Relaxed point defects in Nd2S2Te (Pnma)

Each is one defect in a periodic cell, named by the atoms that it adds and removes. Nearby atoms may have rearranged, and its site needn't be the most stable one. Unless it was free, the lattice is the bulk crystal's, which may come from another functional.

Te in place of one Nd atom (Nd23S24Te13, charge -2, atomic moments summing to 0.6 μB), loosely relaxed in r2SCAN+rVV10:
60
Lattice="0 0 11.1543 11.6681 0 0 0 12.1251 0" pbc="T T T"
Nd 9.539 1.035 0.221
Nd 9.527 5.064 0.202
Nd 9.494 9.111 0.211
S 7.239 3.032 0.622
S 7.243 7.087 0.61
S 7.215 11.126 0.609
S 11.209 3.062 1.446
S 11.205 7.1 1.415
S 11.181 11.114 1.459
Nd 5.708 9.047 1.893
Nd 5.739 1.07 2.012
Nd 5.738 5.06 1.973
Te 2.638 1.028 2.17
Te 2.659 5.067 2.185
Te 2.658 9.145 2.245
Te 8.556 1.047 3.38
Te 8.53 5.117 3.351
Te 8.444 9.116 3.375
Nd 11.564 5.092 3.639
Nd 11.488 9.062 3.63
Nd 11.604 1.068 3.692
S 5.487 3.133 4.044
S 5.786 11.025 4.019
S 5.335 7.062 4.117
S 1.307 3.144 4.942
S 1.375 7.095 4.946
S 1.031 11.035 5
Te 3.86 0.035 5.088
Nd 3.699 4.881 5.373
Nd 3.664 9.081 5.379
Nd 7.979 3.053 5.766
Nd 7.964 7.083 5.773
Nd 8.132 11.15 5.84
S 10.232 5.087 6.223
S 10.205 9.046 6.234
S 10.272 1.066 6.253
S 6.304 5.056 7.043
S 6.316 9.113 7.036
S 6.505 0.991 7.135
Nd 0.13 3.066 7.527
Nd 0.096 7.083 7.53
Nd 0.085 11.129 7.582
Te 3.164 2.916 7.78
Te 3.166 7.01 7.752
Te 3.117 11.091 7.848
Te 9.027 3.08 8.974
Te 8.99 7.089 8.958
Te 9.019 11.122 8.995
Nd 5.928 3.014 9.171
Nd 5.923 7.076 9.185
Nd 5.937 11.133 9.182
S 0.454 1.031 9.71
S 0.466 5.084 9.7
S 0.461 9.094 9.7
S 4.457 5.067 10.529
S 4.404 9.091 10.5
S 4.451 1.005 10.559
Nd 2.184 3.043 10.903
Nd 2.154 7.095 10.951
Nd 2.141 11.152 10.981

Nd in place of one S atom (Nd25S23Te12, charge +1), loosely relaxed in r2SCAN+rVV10:
60
Lattice="0 0 11.1543 11.6681 0 0 0 12.1251 0" pbc="T T T"
Nd 9.516 5.078 0.186
Nd 9.543 9.105 0.169
Nd 9.245 1.023 0.443
S 7.19 3.044 0.644
S 7.252 7.076 0.643
S 7.206 11.132 0.637
S 11.253 11.273 1.277
S 11.188 2.992 1.404
S 11.203 7.079 1.452
Nd 5.721 1.019 2.035
Nd 5.717 5.084 1.977
Nd 5.742 9.079 1.98
Te 2.682 1.023 2.182
Te 2.694 8.993 2.245
Te 2.677 5.122 2.252
Te 8.479 5.03 3.325
Te 8.514 9.154 3.295
Te 8.542 1.03 3.546
Nd 11.547 5.063 3.57
Nd 11.569 9.039 3.569
Nd 11.65 1.016 3.651
S 5.345 7.085 4.148
S 5.365 3.036 4.17
S 5.372 11.12 4.167
S 1.492 11.038 4.826
S 1.489 3.097 4.863
S 1.353 7.076 4.998
Nd 3.677 1.025 5.416
Nd 3.66 5.059 5.421
Nd 3.678 9.094 5.42
Nd 7.895 7.076 5.693
Nd 7.912 3.101 5.799
Nd 7.931 11.052 5.789
S 10.102 5.181 6.108
S 10.082 8.916 6.075
S 10.725 0.999 6.386
S 6.335 1.014 7.075
S 6.264 5.022 7.095
S 6.258 9.129 7.078
Nd 0.117 3.497 7.311
Nd 0.119 10.578 7.255
Nd 0.062 7.069 7.599
Te 3.147 7.074 7.802
Te 3.07 2.943 7.893
Te 3.055 11.201 7.901
Te 8.961 7.084 8.943
Nd 0.284 0.883 9.018
Te 9.207 2.907 9.018
Te 9.177 11.198 8.974
Nd 5.955 3.014 9.228
Nd 5.928 7.073 9.223
Nd 5.969 11.135 9.211
S 0.476 5.115 9.727
S 0.495 9.038 9.72
S 4.449 5.053 10.543
S 4.48 9.103 10.547
S 4.46 1.004 10.565
Nd 2.166 7.079 10.944
Nd 2.242 3.19 11.04
Nd 2.331 10.954 11.074

Nd in place of one S atom (Nd25S23Te12, charge +3), loosely relaxed in r2SCAN+rVV10:
60
Lattice="0 0 11.1543 11.6681 0 0 0 12.1251 0" pbc="T T T"
Nd 9.474 5.079 0.22
Nd 9.485 9.078 0.211
Nd 8.748 1.009 0.546
S 7.057 3.136 0.64
S 7.281 7.075 0.632
S 7.053 11.008 0.635
S 11.032 2.924 1.4
S 11.216 7.071 1.407
S 11.048 11.241 1.375
Te 2.471 1.005 1.959
Nd 5.561 1.01 2.012
Nd 5.722 5.126 1.997
Nd 5.715 9.024 1.995
Te 2.663 5.058 2.171
Te 2.66 9.074 2.173
Te 8.518 5.025 3.373
Te 8.517 9.145 3.364
Te 8.376 1.016 3.537
Nd 11.497 1.003 3.633
Nd 11.582 5.078 3.591
Nd 11.582 9.056 3.585
S 5.322 3.033 4.11
S 5.321 11.117 4.108
S 5.389 7.075 4.176
S 1.435 3.025 4.813
S 1.431 11.115 4.812
S 1.403 7.074 4.932
Nd 3.699 1.019 5.336
Nd 3.703 5.061 5.365
Nd 3.702 9.095 5.361
Nd 8.009 7.077 5.74
Nd 8.016 3.052 5.82
Nd 8.014 11.095 5.822
S 10.296 5.076 6.185
S 10.284 9.043 6.181
S 10.351 1.003 6.256
S 6.365 1.013 7.041
S 6.369 5.041 7.042
S 6.36 9.107 7.039
Nd 0.186 3.159 7.324
Nd 0.168 10.958 7.322
Nd 0.162 7.06 7.534
Te 3.207 2.987 7.734
Te 3.18 11.163 7.744
Te 3.219 7.071 7.772
Te 9.075 7.079 8.939
Te 9.214 2.921 9.071
Nd 6.027 3.048 9.13
Nd 6.022 11.101 9.123
Te 9.208 11.245 9.068
Nd 6.021 7.077 9.172
S 0.561 4.926 9.684
S 0.551 9.191 9.683
S 4.563 1.01 10.461
S 4.529 5.104 10.496
S 4.522 9.055 10.495
Nd 11.508 1.045 10.614
Nd 2.553 3.189 10.836
Nd 2.524 10.946 10.837
Nd 2.157 7.067 10.915

Nd in place of one S atom (Nd25S23Te12, charge +5), relaxed in r2SCAN+rVV10:
60
Lattice="0 0 11.1543 11.6681 0 0 0 12.1251 0" pbc="T T T"
Nd 9.553 1.017 0.076
Nd 9.551 5.134 0.262
Nd 9.554 9.017 0.264
S 7.218 7.079 0.64
S 7.392 2.992 0.7
S 7.394 11.165 0.69
S 11.21 2.994 1.33
S 11.215 11.157 1.322
S 11.215 7.073 1.503
Nd 5.715 9.072 1.948
Nd 5.911 1.016 1.972
Nd 5.714 5.088 1.951
Te 2.872 0.988 2.122
Te 2.646 5.006 2.237
Te 2.648 9.098 2.233
Nd 0.135 1.012 3.253
Te 8.498 5.139 3.319
Te 8.496 9.03 3.323
Nd 11.554 5.037 3.662
Nd 11.555 9.106 3.651
Te 8.846 1.017 4.039
S 5.184 3.011 4.035
S 5.183 11.137 4.039
S 5.345 7.073 4.121
S 1.386 7.071 4.94
S 1.273 2.933 4.99
S 1.272 11.205 4.984
Nd 3.478 1.008 5.351
Nd 3.616 5.117 5.379
Nd 3.615 9.025 5.378
Nd 7.398 3.376 5.549
Nd 7.395 10.782 5.552
Nd 8.03 7.077 5.833
S 10.245 5.057 6.201
S 10.257 9.058 6.196
S 6.577 1.018 7.137
S 6.196 5.183 7.12
S 6.19 8.968 7.119
Nd 9.378 1.017 7.212
Nd 0.054 7.061 7.512
Nd 0.348 3.382 7.622
Nd 0.341 10.755 7.614
Te 3.319 2.996 7.779
Te 3.106 7.065 7.815
Te 3.31 11.142 7.777
Te 9.051 3.32 8.906
Te 9.048 10.824 8.893
Te 8.978 7.085 8.981
S 0.205 1.003 9.212
Nd 5.993 3.054 9.305
Nd 5.885 7.077 9.275
Nd 5.989 11.098 9.298
S 0.526 5.096 9.77
S 0.519 9.033 9.763
S 4.526 1.016 10.543
S 4.431 5.014 10.557
S 4.431 9.14 10.555
Nd 2.228 3.066 10.969
Nd 2.185 7.068 11.017
Nd 2.219 11.069 10.966

Nd in place of one S atom (Nd25S23Te12, charge +2, atomic moments summing to 1.6 μB), relaxed in r2SCAN+rVV10:
60
Lattice="0 0 11.1543 11.6681 0 0 0 12.1251 0" pbc="T T T"
Nd 9.528 5.064 0.174
Nd 9.536 9.094 0.17
Nd 9.229 1.018 0.45
S 7.234 7.074 0.633
S 7.219 11.108 0.646
S 7.209 3.051 0.654
S 11.222 11.247 1.316
S 11.21 2.945 1.367
S 11.204 7.076 1.433
Nd 5.748 1.014 2.041
Nd 5.725 5.08 1.967
Nd 5.735 9.078 1.967
Te 2.726 1.009 2.237
Te 2.69 5.137 2.25
Te 2.701 8.985 2.256
Te 8.49 5.032 3.319
Te 8.501 9.142 3.312
Nd 0.006 1.009 3.644
Te 8.57 1.024 3.555
Nd 11.558 5.076 3.551
Nd 11.568 9.049 3.551
S 5.326 7.078 4.141
S 5.376 3.041 4.172
S 5.38 11.113 4.171
S 1.492 3.122 4.834
S 1.496 11.025 4.816
S 1.343 7.074 4.987
Nd 3.701 1.015 5.42
Nd 3.681 5.056 5.415
Nd 3.689 9.095 5.418
Nd 7.863 7.076 5.697
Nd 7.898 3.095 5.802
Nd 7.915 11.056 5.799
S 10.095 5.202 6.098
S 10.089 8.918 6.092
S 10.731 0.998 6.38
S 6.324 1.012 7.075
S 6.253 5.022 7.09
S 6.252 9.13 7.08
Nd 0.103 3.487 7.236
Nd 0.117 10.629 7.213
Nd 0.037 7.069 7.591
Te 3.124 7.069 7.797
Te 3.034 2.921 7.911
Te 3.037 11.218 7.907
Te 8.939 7.082 8.933
Te 9.192 2.931 9.005
Te 9.193 11.211 8.986
Nd 0.326 0.975 9.117
Nd 5.958 3.012 9.238
Nd 5.907 7.072 9.224
Nd 5.967 11.137 9.231
S 0.47 5.089 9.705
S 0.476 9.055 9.704
S 4.458 5.047 10.537
S 4.47 9.105 10.536
S 4.509 1.011 10.591
Nd 2.154 7.074 10.938
Nd 2.263 3.148 11.088
Nd 2.3 10.989 11.08

Nd in place of one S atom (Nd25S23Te12, charge +4, atomic moments summing to 0.5 μB), relaxed in r2SCAN+rVV10:
60
Lattice="0 0 11.1543 11.6681 0 0 0 12.1251 0" pbc="T T T"
Nd 9.497 5.081 0.202
Nd 9.505 9.07 0.197
Nd 8.774 1.008 0.536
S 7.048 3.104 0.643
S 7.289 7.075 0.629
S 7.043 11.046 0.641
S 11.051 2.899 1.373
S 11.22 7.073 1.405
S 11.057 11.262 1.355
Te 2.452 1.002 1.945
Nd 5.535 1.014 2.015
Nd 5.732 5.129 2
Nd 5.731 9.024 1.998
Te 2.678 5.077 2.192
Te 2.677 9.044 2.193
Te 8.528 9.153 3.35
Te 8.529 5.019 3.351
Te 8.37 1.017 3.523
Nd 11.498 1.006 3.64
Nd 11.591 5.087 3.591
Nd 11.591 9.053 3.591
S 5.318 3.023 4.117
S 5.316 11.125 4.113
S 5.386 7.074 4.17
S 1.444 3.027 4.807
S 1.442 11.118 4.806
S 1.412 7.074 4.938
Nd 3.691 1.012 5.365
Nd 3.708 5.06 5.376
Nd 3.708 9.087 5.374
Nd 7.984 7.077 5.727
Nd 7.998 3.05 5.808
Nd 8 11.102 5.81
S 10.266 5.105 6.166
S 10.263 9.028 6.168
S 10.349 1.007 6.253
S 6.349 1.011 7.043
S 6.355 5.028 7.044
S 6.356 9.121 7.045
Nd 0.142 3.213 7.279
Nd 0.135 10.924 7.28
Nd 0.153 7.069 7.529
Te 3.158 2.983 7.777
Te 3.21 7.066 7.79
Te 3.15 11.148 7.778
Te 9.073 7.078 8.929
Te 9.227 2.898 9.076
Nd 6.022 3.039 9.128
Nd 6.017 11.11 9.126
Te 9.225 11.262 9.075
Nd 6.029 7.074 9.163
S 0.56 4.924 9.685
S 0.554 9.198 9.685
S 4.525 1.011 10.464
S 4.55 5.115 10.502
S 4.546 9.036 10.504
Nd 11.573 1.035 10.594
Nd 2.575 3.249 10.879
Nd 2.154 7.068 10.928
Nd 2.561 10.892 10.88

Nd in place of one Te atom (Nd25S24Te11, charge +3), loosely relaxed in r2SCAN+rVV10:
60
Lattice="0 0 11.1543 11.6681 0 0 0 12.1251 0" pbc="T T T"
Nd 9.539 1.011 0.118
S 3.745 0.987 0.217
Nd 9.54 5.088 0.156
Nd 9.528 9.061 0.151
S 7.286 3.032 0.561
S 7.26 7.073 0.594
S 7.293 11.099 0.568
S 11.21 7.08 1.437
S 11.261 2.927 1.484
S 11.292 11.25 1.495
Nd 5.97 1.001 1.871
Nd 5.728 5.056 1.894
Nd 5.727 9.076 1.895
Te 2.657 4.972 2.152
Te 2.654 9.238 2.162
Nd 2.821 0.831 2.909
Te 8.484 5.021 3.336
Te 8.478 9.132 3.335
Te 8.414 1.018 3.497
Nd 11.583 5.034 3.575
Nd 11.567 9.086 3.58
Nd 11.315 1.013 3.735
S 5.065 2.848 3.898
S 5.085 11.278 3.935
S 5.337 7.07 4.073
S 1.489 2.835 4.768
S 1.431 11.242 4.816
S 1.433 7.072 4.87
Nd 3.658 5.06 5.32
Nd 3.647 9.087 5.333
Nd 7.981 7.075 5.706
Nd 8.12 3.09 5.826
Nd 8.109 11.058 5.827
Nd 4.266 1.042 5.931
S 10.321 5.024 6.131
S 10.302 9.107 6.141
S 10.225 1.011 6.277
S 6.302 5.015 6.957
S 6.292 9.141 6.977
S 6.548 1.018 7.293
Nd 0.14 3.016 7.424
Nd 0.109 7.064 7.442
Nd 0.115 11.113 7.439
Te 3.174 7.065 7.734
Te 3.181 3.081 7.886
Te 3.174 11.086 7.861
Te 9.079 3.092 8.928
Te 8.998 7.082 8.878
Te 9.055 11.083 8.929
Nd 6.01 3.198 9.186
Nd 5.944 7.07 9.165
Nd 5.989 10.965 9.191
S 0.409 1.014 9.602
S 0.445 5.112 9.609
S 0.427 9.03 9.597
S 4.423 5.087 10.504
S 4.415 9.057 10.499
Nd 1.924 11.003 10.811
Nd 1.934 3.146 10.852
Nd 2.156 7.083 10.913

Nd in place of one Te atom (Nd25S24Te11, charge +5), loosely relaxed in r2SCAN+rVV10:
60
Lattice="0 0 11.1543 11.6681 0 0 0 12.1251 0" pbc="T T T"
Nd 9.557 1.036 0.124
Nd 9.511 9.055 0.136
Nd 9.55 5.082 0.154
S 3.736 0.838 0.336
S 7.266 3.107 0.556
S 7.273 7.157 0.58
S 7.21 11.253 0.581
S 11.224 7.105 1.42
S 11.242 2.991 1.482
S 11.554 11.321 1.555
Nd 5.791 9.156 1.839
Nd 5.787 5.166 1.916
Nd 5.933 1.247 1.998
Te 2.678 8.878 2.134
Te 2.725 4.918 2.181
Nd 2.654 11.753 2.642
Te 8.557 5.088 3.315
Te 8.483 9.225 3.316
Te 8.515 0.988 3.392
Nd 11.636 5.086 3.59
Nd 11.518 9.069 3.599
Nd 11.411 1.178 3.752
S 5.058 11.308 3.939
S 5.374 3.069 4.112
S 5.381 7.14 4.09
S 1.542 2.949 4.876
S 1.44 7.122 4.887
S 1.353 11.214 4.92
Nd 3.719 5.1 5.369
Nd 3.744 9.042 5.429
Nd 3.995 1.203 5.742
Nd 8.032 3.1 5.743
Nd 7.983 7.104 5.705
Nd 8.083 11.115 5.826
S 10.303 5.008 6.138
S 10.258 9.094 6.154
S 10.21 1.028 6.257
S 6.311 5.088 7
S 6.288 9.183 6.99
S 6.379 1.048 7.146
Nd 0.071 7.035 7.431
Nd 0.139 3.021 7.469
Nd 0.027 11.113 7.474
Te 3.15 7.063 7.759
Te 3.156 11.148 7.76
Te 3.183 3.075 7.965
Te 9.058 3.059 8.914
Te 8.984 7.068 8.891
Te 8.99 11.096 8.946
Nd 6.017 3.22 9.134
Nd 5.936 7.114 9.165
Nd 5.932 11.078 9.173
S 0.424 0.953 9.635
S 0.427 5.034 9.648
S 0.356 8.961 9.601
S 4.469 5.11 10.516
S 4.411 9.104 10.468
Nd 1.976 10.868 10.587
Nd 2.144 6.943 10.847
Nd 1.947 3.059 10.939

Nd in place of one Te atom (Nd25S24Te11, charge +4, atomic moments summing to 0.6 μB), loosely relaxed in r2SCAN+rVV10:
60
Lattice="0 0 11.1543 11.6681 0 0 0 12.1251 0" pbc="T T T"
S 3.857 0.992 0.091
Nd 9.562 1.017 0.127
Nd 9.558 5.084 0.161
Nd 9.549 9.063 0.16
S 7.289 3.034 0.568
S 7.269 7.065 0.595
S 7.284 11.097 0.573
S 11.227 7.078 1.444
S 11.297 2.923 1.489
S 11.339 11.261 1.501
Nd 5.991 1.008 1.903
Nd 5.748 5.05 1.887
Nd 5.759 9.074 1.884
Te 2.676 4.95 2.153
Te 2.681 9.308 2.165
Nd 2.803 0.799 2.794
Te 8.501 5.029 3.342
Te 8.499 9.159 3.338
Te 8.461 1.04 3.457
Nd 11.603 5.028 3.585
Nd 11.584 9.097 3.589
Nd 11.348 1.012 3.768
S 5.05 2.83 3.907
S 5.093 11.283 3.964
S 5.345 7.076 4.066
S 1.496 2.843 4.804
S 1.433 7.077 4.863
S 1.449 11.244 4.853
Nd 3.686 5.064 5.331
Nd 3.68 9.081 5.349
Nd 7.959 7.083 5.709
Nd 8.09 3.085 5.826
Nd 8.065 11.079 5.82
Nd 4.114 1.028 5.895
S 10.318 5.013 6.136
S 10.289 9.105 6.145
S 10.203 1.002 6.294
S 6.293 5.009 6.972
S 6.287 9.134 6.985
S 6.468 1.018 7.241
Nd 0.114 3.009 7.438
Nd 0.088 7.062 7.435
Nd 0.09 11.114 7.449
Te 3.157 7.065 7.742
Te 3.162 3.111 7.88
Te 3.159 11.041 7.858
Te 9.042 3.092 8.928
Te 8.994 7.088 8.894
Te 9.026 11.087 8.932
Nd 5.977 3.147 9.201
Nd 5.935 7.065 9.172
Nd 5.959 10.997 9.206
S 0.413 1.01 9.623
S 0.43 5.113 9.62
S 0.408 9.019 9.613
S 4.43 5.087 10.503
S 4.426 9.049 10.503
Nd 1.955 3.153 10.829
Nd 1.944 10.995 10.772
Nd 2.151 7.083 10.915
